Relaxed structures from a DFT study of an adatom of Br on free-standing monolayer h-BN

They can include metastable forms and reference structures, such as a clean host or a free molecule. Learned potentials proposed many of the starting structures, and made any amorphous part.

A slab (B81BrN81, charge +2, net moment 1 μB), relaxed in r2SCAN+rVV10:
163
Lattice="22.4948 0 0 -11.2474 19.4811 0 0 0 16" pbc="T T F"
B 10 0 6.723
B 12.498 0.001 6.712
B 14.995 0 6.728
N 9.999 1.443 6.716
N 12.498 1.443 6.707
N 14.996 1.443 6.721
B 8.752 2.167 6.727
B 11.25 2.164 6.706
B 13.745 2.164 6.708
B 16.243 2.168 6.733
N 8.75 3.608 6.717
N 11.248 3.608 6.7
N 13.747 3.608 6.702
N 16.245 3.608 6.723
B 7.503 4.331 6.727
B 9.999 4.329 6.704
B 12.498 4.331 6.697
B 14.996 4.329 6.707
B 17.492 4.331 6.732
N -2.5 5.772 6.746
N 5 5.772 6.744
N 7.5 5.773 6.716
N 9.999 5.772 6.699
N 12.498 5.772 6.694
N 14.996 5.772 6.702
N 17.495 5.773 6.72
B -3.75 6.494 6.726
B -1.252 6.494 6.749
B 3.752 6.494 6.747
B 6.25 6.494 6.724
B 8.749 6.495 6.705
B 11.249 6.493 6.696
B 13.746 6.493 6.697
B 16.246 6.495 6.707
N -3.749 7.937 6.717
N -1.249 7.936 6.731
N 1.25 7.934 6.738
N 3.75 7.936 6.73
N 6.249 7.937 6.716
N 8.748 7.936 6.705
N 11.248 7.936 6.7
N 13.747 7.936 6.7
N 16.247 7.936 6.705
B -5 8.657 6.711
B -2.499 8.659 6.72
B 0.001 8.657 6.728
B 2.499 8.657 6.729
B 5 8.659 6.72
B 7.5 8.657 6.711
B 9.997 8.656 6.706
B 12.498 8.657 6.704
B 14.998 8.656 6.705
N -4.999 10.101 6.715
N -2.499 10.101 6.716
N 0 10.1 6.719
N 2.5 10.1 6.72
N 4.999 10.101 6.718
N 7.499 10.101 6.717
N 9.998 10.1 6.717
N 12.498 10.1 6.718
N 14.997 10.1 6.716
B -6.248 10.821 6.722
B -3.748 10.822 6.718
B -1.25 10.822 6.716
B 1.25 10.824 6.717
B 3.751 10.822 6.719
B 6.248 10.822 6.721
B 8.748 10.821 6.725
B 11.249 10.818 6.728
B 13.746 10.818 6.727
N -6.249 12.265 6.741
N -3.749 12.266 6.726
N -1.25 12.266 6.717
N 1.25 12.266 6.715
N 3.75 12.266 6.721
N 6.25 12.266 6.732
N 8.749 12.265 6.745
B -4.999 12.985 6.743
B -2.499 12.988 6.725
B 0.001 12.987 6.716
B 2.499 12.987 6.718
B 5 12.988 6.731
B 7.5 12.985 6.749
N -2.501 14.431 6.733
N 0 14.431 6.718
N 2.5 14.431 6.72
N 5.001 14.431 6.74
B -1.25 15.152 6.726
B 1.25 15.153 6.718
B 3.751 15.152 6.731
N -1.25 16.595 6.727
N 1.25 16.595 6.718
N 3.75 16.595 6.733
B -2.498 17.318 6.744
B 0.002 17.316 6.719
B 2.499 17.316 6.722
N -2.499 18.76 6.741
N 0.001 18.76 6.716
N 2.5 18.76 6.719
N 4.999 18.76 6.749
B 5.018 0.008 6.848
B 7.506 0.002 6.763
B 17.489 0.002 6.77
N 5.002 1.445 6.828
N 7.501 1.444 6.754
N 17.494 1.444 6.761
N 19.993 1.445 6.833
B 3.766 2.177 6.849
B 6.258 2.17 6.776
B 18.737 2.17 6.782
N -1.252 3.608 6.807
N 1.25 3.603 6.848
N 3.752 3.608 6.804
N 6.251 3.608 6.755
N 18.744 3.609 6.76
B -0.003 4.333 6.81
B 2.503 4.333 6.808
B 5.005 4.334 6.765
B 19.99 4.334 6.769
N 0 5.77 6.772
N 2.5 5.77 6.771
B 1.25 6.495 6.761
N 11.248 12.263 6.756
N 13.747 12.263 6.754
B 9.996 12.979 6.766
B 12.498 12.977 6.777
B 14.999 12.979 6.763
N -7.498 14.428 6.801
N -5.001 14.431 6.766
N 7.501 14.431 6.773
N 9.998 14.428 6.805
N 12.498 14.427 6.828
B -6.247 15.147 6.804
B 8.747 15.147 6.809
B 11.245 15.132 6.85
B 13.75 15.132 6.848
B -3.747 15.151 6.755
B 6.248 15.151 6.763
N -6.252 16.597 6.843
N -3.751 16.596 6.766
N 6.251 16.596 6.774
N 8.752 16.597 6.848
B -4.993 17.317 6.804
B 4.998 17.318 6.751
B 7.494 17.317 6.811
N -4.996 18.761 6.801
N 7.497 18.761 6.808
B 19.977 0.008 6.853
N -0.003 1.445 6.938
N 2.504 1.445 6.937
B 1.25 2.177 6.917
B 21.229 2.177 6.852
N -8.747 16.59 6.935
N 11.248 16.59 6.936
B -7.486 17.31 6.913
B 9.987 17.31 6.917
N -7.494 18.762 6.934
N 9.994 18.761 6.938
B 2.566 0.038 7.042
B 22.429 0.038 7.043
B 12.498 17.24 7.041
N -9.997 18.759 7.33
Br -9.995 18.758 9.306

A slab (B81BrN81, charge +1), relaxed in r2SCAN+rVV10:
163
Lattice="22.4948 0 0 -11.2474 19.4811 0 0 0 16" pbc="T T F"
N 9.998 5.772 6.65
B 7.502 0.002 6.698
B 9.998 0.001 6.68
B 12.494 0.002 6.711
N 7.499 1.444 6.687
N 9.998 1.443 6.664
N 12.497 1.444 6.691
B 6.254 2.168 6.715
B 8.75 2.166 6.667
B 11.246 2.166 6.667
B 13.742 2.167 6.713
N 6.25 3.608 6.709
N 8.748 3.608 6.659
N 11.247 3.608 6.653
N 13.746 3.608 6.695
B 5.005 4.332 6.744
B 7.501 4.331 6.68
B 9.998 4.33 6.65
B 12.495 4.33 6.666
B 14.992 4.332 6.72
N 5 5.772 6.743
N 7.499 5.772 6.683
N 12.497 5.772 6.658
N 14.996 5.772 6.705
B 6.251 6.494 6.716
B 8.749 6.493 6.668
B 11.247 6.493 6.654
B 13.745 6.494 6.677
B 16.243 6.496 6.73
N 6.249 7.936 6.727
N 8.748 7.936 6.682
N 11.247 7.936 6.663
N 13.747 7.936 6.677
N 16.246 7.936 6.718
B -5 8.659 6.738
B 7.499 8.656 6.714
B 9.998 8.655 6.682
B 12.497 8.656 6.675
B 14.996 8.657 6.697
N -4.999 10.101 6.728
N 7.499 10.1 6.739
N 9.998 10.1 6.708
N 12.497 10.1 6.694
N 14.996 10.101 6.702
B -6.249 10.822 6.716
B -3.749 10.823 6.74
B 8.748 10.816 6.739
B 11.248 10.816 6.716
B 13.747 10.819 6.708
N -6.25 12.266 6.724
N -3.75 12.266 6.73
N 13.746 12.265 6.734
B -7.498 12.984 6.74
B -4.999 12.987 6.728
B -2.499 12.987 6.735
N -5.001 14.432 6.731
N -2.5 14.431 6.723
N 0.001 14.431 6.746
B -3.748 15.152 6.722
B -1.249 15.152 6.725
N -3.75 16.596 6.714
N -1.249 16.596 6.709
N 1.251 16.596 6.746
B -4.996 17.318 6.734
B -2.498 17.317 6.702
B -0.001 17.317 6.716
N -4.999 18.761 6.728
N -2.499 18.76 6.688
N 0 18.76 6.697
B 5.007 0.004 6.763
B 14.988 0.003 6.78
N 5.001 1.444 6.756
N 14.995 1.444 6.759
B 3.76 2.171 6.798
B 16.236 2.171 6.794
N 3.751 3.609 6.786
N 16.245 3.608 6.768
B 2.507 4.335 6.817
B 17.489 4.335 6.795
N -2.5 5.769 6.832
N 0.001 5.77 6.846
N 2.501 5.772 6.807
N 17.495 5.772 6.771
B -3.752 6.496 6.791
B -1.25 6.496 6.831
B 1.253 6.496 6.822
B 3.753 6.496 6.775
N -3.749 7.935 6.769
N -1.25 7.935 6.807
N 1.25 7.935 6.809
N 3.75 7.936 6.777
B -2.5 8.659 6.78
B 0.001 8.659 6.803
B 2.501 8.659 6.793
B 5 8.657 6.758
N -2.5 10.1 6.762
N 0 10.1 6.787
N 2.5 10.101 6.791
N 5 10.101 6.772
B -1.25 10.823 6.768
B 1.25 10.823 6.787
B 3.75 10.821 6.787
B 6.249 10.819 6.768
N -1.25 12.266 6.752
N 1.251 12.266 6.779
N 3.751 12.266 6.797
N 6.249 12.265 6.796
N 8.748 12.263 6.778
N 11.247 12.264 6.755
B 0 12.987 6.759
B 2.499 12.987 6.789
B 4.998 12.984 6.808
B 7.497 12.978 6.807
B 9.998 12.974 6.793
B 12.498 12.978 6.764
N -7.501 14.432 6.768
N 2.502 14.432 6.787
N 5.002 14.431 6.829
N 12.496 14.428 6.813
B -8.745 15.145 6.814
B -6.247 15.151 6.755
B 1.249 15.152 6.76
B 3.747 15.151 6.811
N -6.251 16.597 6.765
N 3.752 16.597 6.811
B -7.491 17.317 6.813
B 2.497 17.318 6.769
B 4.992 17.317 6.85
N -7.497 18.761 6.813
N 2.5 18.761 6.751
N 4.998 18.761 6.837
B 2.52 0.008 6.873
B 17.476 0.008 6.887
N 2.503 1.445 6.86
N 17.493 1.445 6.862
B 1.267 2.178 6.897
B 18.729 2.178 6.893
N -1.25 3.603 6.911
N 1.253 3.608 6.863
N 18.743 3.608 6.85
B -2.504 4.335 6.866
B 0.005 4.335 6.876
N 7.499 14.428 6.851
N 9.998 14.427 6.854
B 6.246 15.145 6.861
B 8.745 15.13 6.888
B 11.251 15.13 6.87
N -8.752 16.597 6.86
N 6.252 16.597 6.897
B -9.985 17.309 6.941
N 0.004 1.445 6.985
N 19.992 1.445 6.986
B -1.249 2.178 6.971
N 8.748 16.59 6.978
N 11.248 16.59 6.965
B 7.486 17.309 6.962
N -9.993 18.761 6.968
N 7.495 18.761 6.981
B 0.068 0.038 7.081
B 19.929 0.038 7.087
B 9.999 17.238 7.078
N 9.999 18.758 7.37
Br 10.005 18.751 9.35

A slab (B81BrN81, net moment 1 μB), relaxed in r2SCAN+rVV10:
163
Lattice="22.4948 0 0 -11.2474 19.4811 0 0 0 16" pbc="T T F"
B 2.503 0.001 6.624
B 5 0 6.634
B 7.499 0 6.642
B 9.998 0 6.646
B 12.497 0 6.644
B 14.995 0 6.636
B 17.492 0.001 6.627
N 0.002 1.444 6.623
N 2.501 1.444 6.628
N 5 1.443 6.637
N 7.499 1.443 6.643
N 9.998 1.443 6.646
N 12.497 1.443 6.644
N 14.996 1.443 6.637
N 17.495 1.443 6.63
N 19.993 1.444 6.626
B -1.25 2.165 6.634
B 1.253 2.167 6.628
B 3.751 2.165 6.635
B 6.25 2.165 6.642
B 8.748 2.165 6.646
B 11.247 2.165 6.646
B 13.746 2.165 6.642
B 16.245 2.165 6.636
B 18.743 2.167 6.631
N -1.249 3.606 6.636
N 1.251 3.608 6.633
N 3.75 3.608 6.64
N 6.249 3.608 6.644
N 8.748 3.608 6.647
N 11.248 3.608 6.647
N 13.747 3.608 6.644
N 16.246 3.608 6.639
N 18.745 3.608 6.634
B -2.5 4.329 6.639
B 0.001 4.329 6.639
B 2.501 4.33 6.64
B 5 4.33 6.644
B 7.499 4.329 6.647
B 9.998 4.329 6.648
B 12.497 4.329 6.646
B 14.996 4.33 6.643
B 17.495 4.33 6.639
N -2.499 5.772 6.644
N 0 5.771 6.644
N 2.5 5.772 6.644
N 4.999 5.772 6.646
N 7.499 5.772 6.648
N 9.998 5.772 6.648
N 12.497 5.772 6.647
N 14.997 5.772 6.645
N 17.496 5.772 6.644
B -3.749 6.494 6.646
B -1.249 6.493 6.647
B 1.25 6.494 6.646
B 3.75 6.494 6.647
B 6.249 6.494 6.648
B 8.748 6.494 6.648
B 11.248 6.494 6.648
B 13.747 6.494 6.647
B 16.246 6.494 6.646
N -3.749 7.937 6.648
N -1.249 7.936 6.649
N 1.25 7.936 6.649
N 3.75 7.937 6.649
N 6.249 7.937 6.648
N 8.748 7.936 6.648
N 11.248 7.937 6.647
N 13.747 7.937 6.647
N 16.246 7.937 6.647
B -4.999 8.658 6.648
B -2.499 8.658 6.65
B 2.5 8.658 6.65
B 4.999 8.658 6.649
B 7.499 8.658 6.648
B 9.998 8.658 6.647
B 12.497 8.658 6.646
B 14.997 8.658 6.647
N -4.999 10.101 6.648
N 4.999 10.101 6.648
N 7.499 10.101 6.646
N 9.998 10.101 6.644
N 12.497 10.101 6.644
N 14.997 10.101 6.646
B -6.248 10.823 6.646
B -3.749 10.823 6.649
B 3.75 10.823 6.649
B 6.249 10.822 6.646
B 8.748 10.822 6.643
B 11.248 10.822 6.642
B 13.747 10.822 6.643
N -6.249 12.266 6.644
N -3.749 12.266 6.649
N 3.75 12.266 6.648
N 6.249 12.265 6.643
N 8.748 12.265 6.638
N 11.248 12.265 6.637
N 13.747 12.265 6.64
B -7.498 12.987 6.64
B -4.999 12.987 6.646
B -2.499 12.987 6.65
B 2.5 12.987 6.65
B 4.999 12.987 6.644
B 7.498 12.986 6.637
B 9.998 12.985 6.635
B 12.498 12.986 6.635
N -7.499 14.431 6.636
N -4.999 14.431 6.644
N -2.499 14.43 6.648
N 2.5 14.431 6.649
N 5 14.431 6.641
N 7.498 14.429 6.629
N 9.998 14.429 6.627
N 12.497 14.429 6.628
B 8.748 15.148 6.625
B 11.248 15.148 6.625
B -8.748 15.151 6.631
B -6.249 15.152 6.639
B -3.749 15.152 6.646
B -1.249 15.152 6.649
B 1.25 15.152 6.649
B 3.75 15.152 6.644
B 6.249 15.151 6.634
N -8.749 16.596 6.626
N -6.249 16.595 6.635
N -3.749 16.595 6.644
N -1.249 16.595 6.647
N 1.25 16.595 6.647
N 3.75 16.595 6.641
N 6.25 16.596 6.629
N 8.748 16.593 6.618
N 11.248 16.593 6.617
B -9.997 17.316 6.624
B -7.498 17.317 6.63
B -4.999 17.317 6.639
B -2.499 17.316 6.645
B 0 17.316 6.647
B 2.5 17.317 6.643
B 4.999 17.317 6.634
B 7.498 17.316 6.627
N -9.995 18.76 6.617
N -7.497 18.76 6.626
N -4.998 18.76 6.638
N -2.499 18.759 6.645
N 0 18.759 6.646
N 2.499 18.76 6.641
N 4.998 18.76 6.629
N 7.496 18.761 6.621
B 0.017 0.009 6.651
B 19.978 0.01 6.654
B 0 8.658 6.65
N -2.499 10.101 6.651
N 0 10.101 6.651
N 2.5 10.101 6.65
B -1.249 10.823 6.651
B 1.25 10.823 6.651
N -1.249 12.266 6.651
N 1.25 12.266 6.651
B 0 12.987 6.651
N 0 14.43 6.65
B 9.998 17.297 6.65
N 9.998 18.759 6.68
Br 10.005 18.754 9.383

A slab (B81BrN81, charge +1), relaxed in HSE06:
163
Lattice="22.4557 0 0 -11.2278 19.4472 0 0 0 16" pbc="T T F"
B 7.489 0.002 6.715
B 9.98 0.001 6.701
B 12.472 0.002 6.719
N 7.486 1.441 6.706
N 9.98 1.441 6.693
N 12.475 1.441 6.709
B 6.243 2.164 6.721
B 8.735 2.162 6.693
B 11.226 2.162 6.694
B 13.718 2.164 6.723
N 6.239 3.602 6.711
N 8.733 3.602 6.686
N 11.228 3.602 6.686
N 13.722 3.602 6.711
B 4.996 4.325 6.726
B 7.488 4.323 6.693
B 9.98 4.322 6.682
B 12.473 4.323 6.692
B 14.965 4.325 6.725
N 4.991 5.762 6.715
N 7.486 5.762 6.689
N 9.98 5.762 6.679
N 12.475 5.762 6.687
N 14.97 5.762 6.711
N 17.464 5.762 6.748
B 3.746 6.484 6.727
B 6.24 6.483 6.7
B 8.734 6.482 6.684
B 11.227 6.482 6.682
B 13.721 6.483 6.696
B 16.215 6.484 6.723
N -3.743 7.921 6.736
N -1.247 7.92 6.748
N 1.248 7.921 6.74
N 3.743 7.922 6.72
N 6.238 7.923 6.701
N 8.733 7.922 6.689
N 11.228 7.922 6.687
N 13.722 7.923 6.695
N 16.217 7.922 6.713
B -4.991 8.643 6.721
B -2.496 8.644 6.737
B 0.001 8.644 6.739
B 2.496 8.643 6.728
B 4.992 8.642 6.712
B 7.486 8.641 6.699
B 9.98 8.64 6.693
B 12.475 8.641 6.694
B 14.969 8.642 6.704
N -4.991 10.083 6.717
N -2.495 10.083 6.727
N 0 10.083 6.73
N 2.496 10.083 6.726
N 4.991 10.083 6.719
N 7.486 10.083 6.714
N 9.98 10.082 6.71
N 12.475 10.083 6.708
N 14.97 10.083 6.71
B -6.238 10.803 6.716
B -3.743 10.804 6.721
B -1.247 10.804 6.726
B 1.248 10.804 6.728
B 3.743 10.803 6.726
B 6.238 10.8 6.725
B 8.733 10.798 6.725
B 11.228 10.798 6.721
B 13.723 10.8 6.717
N -6.239 12.245 6.726
N -3.744 12.245 6.721
N -1.247 12.244 6.723
N 1.249 12.245 6.728
N 3.744 12.245 6.737
N 6.239 12.244 6.748
N 13.722 12.244 6.738
B -7.485 12.962 6.742
B -4.99 12.964 6.726
B -2.495 12.965 6.721
B 0 12.965 6.725
B 2.495 12.964 6.736
N -4.992 14.406 6.734
N -2.496 14.406 6.719
N 0.001 14.406 6.723
N 2.497 14.406 6.744
B -3.742 15.126 6.725
B -1.247 15.126 6.718
B 1.247 15.126 6.732
N -3.744 16.567 6.724
N -1.247 16.567 6.714
N 1.249 16.567 6.731
B -4.987 17.288 6.741
B -2.494 17.287 6.714
B -0.001 17.287 6.717
B 2.492 17.288 6.749
N -4.99 18.728 6.737
N -2.495 18.728 6.707
N 0 18.728 6.709
N 2.495 18.728 6.743
B 4.999 0.004 6.763
B 14.962 0.004 6.77
N 2.498 1.442 6.84
N 4.992 1.442 6.753
N 14.969 1.442 6.757
N 17.463 1.442 6.845
B 3.754 2.167 6.781
B 16.207 2.167 6.784
N 1.25 3.602 6.819
N 3.745 3.602 6.758
N 16.216 3.602 6.758
N 18.711 3.601 6.819
B -2.499 4.327 6.823
B 0.004 4.327 6.824
B 2.503 4.327 6.774
B 17.458 4.327 6.773
N -2.495 5.759 6.782
N 0 5.759 6.784
N 2.496 5.762 6.751
B -3.745 6.484 6.754
B -1.247 6.484 6.772
B 1.25 6.484 6.757
N 8.733 12.242 6.757
N 11.228 12.242 6.753
B 4.99 12.961 6.754
B 7.484 12.956 6.771
B 9.98 12.952 6.78
B 12.477 12.956 6.764
N -7.488 14.407 6.767
N 4.993 14.407 6.78
N 7.486 14.403 6.816
N 9.98 14.402 6.839
N 12.475 14.403 6.808
B -8.73 15.119 6.809
B -6.236 15.125 6.756
B 3.741 15.125 6.768
B 6.235 15.119 6.82
N -6.24 16.568 6.767
N 3.745 16.568 6.778
B -7.478 17.287 6.809
B 4.984 17.287 6.819
N -7.484 18.729 6.808
N 4.989 18.729 6.816
B 2.515 0.008 6.862
B 17.446 0.008 6.869
B -1.247 2.175 6.942
B 1.265 2.174 6.868
B 18.696 2.174 6.87
N -1.247 3.597 6.866
B 8.73 15.104 6.865
B 11.231 15.104 6.861
N -8.737 16.568 6.852
N 6.242 16.568 6.862
B -9.968 17.279 6.932
B 7.473 17.279 6.939
N 0.004 1.442 6.964
N 19.957 1.442 6.966
N 8.733 16.562 6.961
N 11.228 16.562 6.957
N -9.977 18.729 6.958
N 7.482 18.729 6.965
B 0.067 0.038 7.071
B 19.894 0.038 7.075
B 9.981 17.209 7.07
N 9.981 18.726 7.375
Br 9.984 18.722 9.321

A slab (B81BrN81, net moment 1 μB), relaxed in HSE06:
163
Lattice="22.4557 0 0 -11.2278 19.4472 0 0 0 16" pbc="T T F"
B 0.015 0.008 6.643
B 2.498 0.001 6.589
B 4.991 0 6.577
B 7.486 0 6.575
B 9.98 0 6.575
B 12.475 0 6.575
B 14.969 0 6.579
B 17.462 0.001 6.591
B 19.946 0.008 6.644
N 0.002 1.441 6.602
N 2.496 1.441 6.586
N 4.991 1.441 6.577
N 7.486 1.44 6.574
N 9.98 1.44 6.574
N 12.475 1.44 6.575
N 14.97 1.441 6.578
N 17.465 1.441 6.587
N 19.959 1.441 6.603
B -1.247 2.162 6.602
B 1.25 2.163 6.59
B 3.744 2.161 6.58
B 6.239 2.161 6.575
B 8.733 2.161 6.574
B 11.228 2.161 6.575
B 13.722 2.161 6.576
B 16.217 2.162 6.581
B 18.71 2.163 6.591
N -1.247 3.6 6.587
N 1.248 3.602 6.581
N 3.743 3.602 6.577
N 6.238 3.601 6.575
N 8.733 3.601 6.574
N 11.228 3.601 6.574
N 13.723 3.601 6.575
N 16.218 3.602 6.578
N 18.712 3.602 6.581
B -2.495 4.322 6.583
B 0.001 4.322 6.583
B 2.496 4.322 6.578
B 4.991 4.322 6.576
B 7.486 4.322 6.575
B 9.98 4.322 6.574
B 12.475 4.322 6.575
B 14.97 4.322 6.576
B 17.465 4.322 6.579
N -2.495 5.762 6.578
N 0 5.762 6.578
N 2.495 5.762 6.576
N 4.99 5.762 6.575
N 7.485 5.762 6.574
N 9.98 5.762 6.574
N 12.475 5.762 6.574
N 14.97 5.762 6.575
N 17.465 5.762 6.576
B -3.743 6.482 6.577
B -1.247 6.482 6.578
B 1.248 6.482 6.577
B 3.743 6.483 6.575
B 6.238 6.482 6.574
B 8.733 6.482 6.574
B 11.228 6.482 6.574
B 13.723 6.482 6.575
B 16.218 6.483 6.575
N -3.742 7.923 6.575
N -1.247 7.922 6.576
N 1.248 7.923 6.575
N 3.743 7.923 6.574
N 6.238 7.923 6.574
N 8.733 7.923 6.574
N 11.228 7.923 6.574
N 13.723 7.923 6.574
N 16.218 7.923 6.574
B -4.99 8.643 6.575
B -2.495 8.643 6.576
B 0 8.643 6.576
B 2.495 8.643 6.575
B 4.99 8.643 6.575
B 7.485 8.643 6.574
B 9.98 8.643 6.575
B 12.475 8.643 6.574
B 14.971 8.643 6.574
N -4.99 10.084 6.574
N -2.495 10.083 6.575
N 0 10.083 6.575
N 2.495 10.084 6.575
N 4.99 10.084 6.575
N 7.485 10.083 6.575
N 9.98 10.083 6.575
N 12.476 10.083 6.574
N 14.971 10.084 6.574
B -6.238 10.804 6.575
B -3.742 10.804 6.575
B -1.247 10.804 6.575
B 1.248 10.804 6.575
B 3.743 10.804 6.575
B 6.238 10.803 6.575
B 8.733 10.803 6.576
B 11.228 10.803 6.575
B 13.723 10.803 6.575
N -6.238 12.244 6.575
N -3.743 12.244 6.575
N -1.247 12.244 6.575
N 1.248 12.244 6.575
N 3.743 12.244 6.575
N 6.238 12.244 6.576
N 8.733 12.244 6.577
N 11.228 12.244 6.577
N 13.723 12.244 6.575
B -7.485 12.964 6.576
B -4.99 12.965 6.575
B -2.495 12.965 6.575
B 0 12.965 6.575
B 2.495 12.965 6.576
B 4.99 12.965 6.577
B 7.485 12.964 6.578
B 9.98 12.963 6.58
B 12.476 12.963 6.577
N -7.485 14.405 6.577
N -4.99 14.405 6.575
N -2.495 14.405 6.575
N 0 14.405 6.575
N 2.495 14.405 6.576
N 4.991 14.405 6.578
N 7.485 14.404 6.581
N 9.98 14.404 6.586
N 12.476 14.404 6.58
B -8.733 15.125 6.581
B -6.238 15.125 6.577
B -3.743 15.125 6.575
B -1.247 15.125 6.575
B 1.248 15.125 6.576
B 3.743 15.126 6.578
B 6.238 15.125 6.583
B 8.732 15.122 6.59
B 11.228 15.122 6.589
N -8.734 16.567 6.586
N -6.238 16.566 6.577
N -3.743 16.566 6.575
N -1.247 16.566 6.575
N 1.248 16.566 6.576
N 3.743 16.566 6.578
N 6.239 16.567 6.588
N 8.733 16.564 6.603
N 11.228 16.564 6.601
B -9.979 17.286 6.6
B -7.485 17.287 6.582
B -4.99 17.286 6.576
B -2.495 17.286 6.575
B 0 17.286 6.575
B 2.495 17.286 6.577
B 4.99 17.287 6.583
B 7.485 17.286 6.602
B 9.981 17.269 6.643
N -9.979 18.728 6.601
N -7.484 18.727 6.58
N -4.99 18.727 6.575
N -2.495 18.727 6.574
N 0 18.727 6.575
N 2.495 18.727 6.576
N 4.989 18.727 6.582
N 7.484 18.728 6.604
N 9.98 18.727 6.695
Br 9.974 18.735 9.426

A slab (B81BrN81, charge -1), relaxed in r2SCAN+rVV10:
163
Lattice="22.4948 0 0 -11.2474 19.4811 0 0 0 16" pbc="T T F"
N 0 1.448 6.491
B -1.241 2.157 6.547
B 1.242 2.157 6.547
B -10 17.327 6.547
B 10 17.327 6.548
N -9.993 18.757 6.491
N 9.993 18.757 6.491
B -8.758 19.478 6.547
B 8.759 19.478 6.548
B 0 0 6.61
B 7.495 -0.002 6.623
B 9.997 -0.001 6.636
B 12.498 -0.001 6.636
B 15 -0.002 6.625
N 2.499 1.442 6.55
N 4.998 1.442 6.596
N 7.498 1.442 6.621
N 9.998 1.442 6.632
N 12.497 1.442 6.633
N 14.997 1.442 6.623
N 17.497 1.442 6.598
N 19.996 1.442 6.551
B 3.739 2.159 6.586
B 6.243 2.161 6.614
B 8.745 2.163 6.629
B 11.248 2.163 6.634
B 13.75 2.163 6.63
B 16.253 2.161 6.616
B 18.756 2.159 6.588
N -1.249 3.609 6.567
N 1.25 3.609 6.566
N 3.748 3.607 6.596
N 6.248 3.607 6.617
N 8.748 3.607 6.628
N 11.248 3.607 6.632
N 13.748 3.607 6.629
N 16.248 3.607 6.619
N 18.747 3.607 6.598
B -2.494 4.324 6.596
B 0 4.324 6.583
B 2.494 4.324 6.595
B 4.993 4.325 6.614
B 7.495 4.327 6.626
B 9.997 4.328 6.631
B 12.499 4.328 6.632
B 15 4.327 6.627
B 17.502 4.325 6.616
N -2.499 5.773 6.613
N 0 5.773 6.605
N 2.499 5.773 6.612
N 4.998 5.772 6.622
N 7.498 5.772 6.628
N 9.998 5.772 6.631
N 12.498 5.772 6.632
N 14.997 5.772 6.629
N 17.497 5.772 6.623
B -3.746 6.491 6.625
B -1.248 6.491 6.618
B 1.248 6.491 6.618
B 3.746 6.491 6.624
B 6.246 6.492 6.629
B 8.746 6.493 6.632
B 11.248 6.494 6.632
B 13.749 6.493 6.632
B 16.249 6.492 6.63
N -3.748 7.937 6.633
N -1.249 7.938 6.631
N 1.25 7.938 6.631
N 3.749 7.937 6.633
N 6.248 7.937 6.633
N 8.748 7.937 6.632
N 11.248 7.937 6.632
N 13.747 7.937 6.633
N 16.247 7.937 6.634
B -4.997 8.658 6.637
B -2.498 8.657 6.637
B 0 8.657 6.636
B 2.498 8.657 6.637
B 4.997 8.658 6.636
B 7.497 8.659 6.634
B 9.997 8.66 6.632
B 12.498 8.66 6.632
B 14.998 8.659 6.634
N -4.998 10.102 6.639
N -2.499 10.102 6.643
N 0 10.102 6.644
N 2.499 10.102 6.643
N 4.998 10.102 6.639
N 7.498 10.102 6.633
N 9.998 10.102 6.629
N 12.497 10.102 6.629
N 14.997 10.102 6.633
B -6.248 10.824 6.636
B -3.749 10.823 6.643
B -1.249 10.822 6.646
B 1.25 10.822 6.646
B 3.749 10.823 6.643
B 6.248 10.824 6.637
B 8.748 10.826 6.63
B 11.248 10.827 6.627
B 13.747 10.826 6.63
N -6.248 12.266 6.633
N -3.748 12.266 6.642
N -1.249 12.266 6.648
N 1.25 12.266 6.648
N 3.749 12.266 6.643
N 6.248 12.266 6.633
N 8.748 12.267 6.623
N 11.248 12.267 6.619
N 13.747 12.267 6.623
B -7.499 12.991 6.624
B -4.999 12.989 6.636
B -2.499 12.988 6.646
B 0 12.987 6.649
B 2.5 12.988 6.646
B 4.999 12.989 6.637
B 7.499 12.991 6.625
B 9.998 12.994 6.615
B 12.497 12.994 6.615
N -7.497 14.431 6.612
N -4.998 14.43 6.63
N -2.499 14.43 6.643
N 0 14.43 6.648
N 2.499 14.43 6.644
N 4.998 14.43 6.631
N 7.497 14.431 6.613
N 9.998 14.432 6.598
N 12.498 14.432 6.597
B -8.75 15.159 6.595
B -6.25 15.154 6.617
B -3.75 15.152 6.636
B -1.25 15.152 6.645
B 1.25 15.152 6.646
B 3.75 15.152 6.637
B 6.25 15.154 6.619
B 8.75 15.159 6.596
B 11.248 15.163 6.587
N -8.747 16.594 6.566
N -6.247 16.594 6.605
N -3.748 16.594 6.63
N -1.249 16.594 6.642
N 1.25 16.594 6.642
N 3.748 16.594 6.631
N 6.248 16.594 6.606
N 8.747 16.594 6.567
N 11.248 16.596 6.551
B -7.503 17.319 6.583
B -5.002 17.317 6.617
B -2.501 17.316 6.636
B 0 17.316 6.642
B 2.501 17.316 6.637
B 5.002 17.317 6.619
B 7.503 17.319 6.584
N -7.497 18.759 6.566
N -4.998 18.758 6.611
N -2.499 18.759 6.632
N 0 18.759 6.638
N 2.499 18.759 6.633
N 4.999 18.758 6.613
N 7.497 18.759 6.567
B -6.255 19.479 6.594
B 6.256 19.479 6.596
Br 0 0.001 9.509
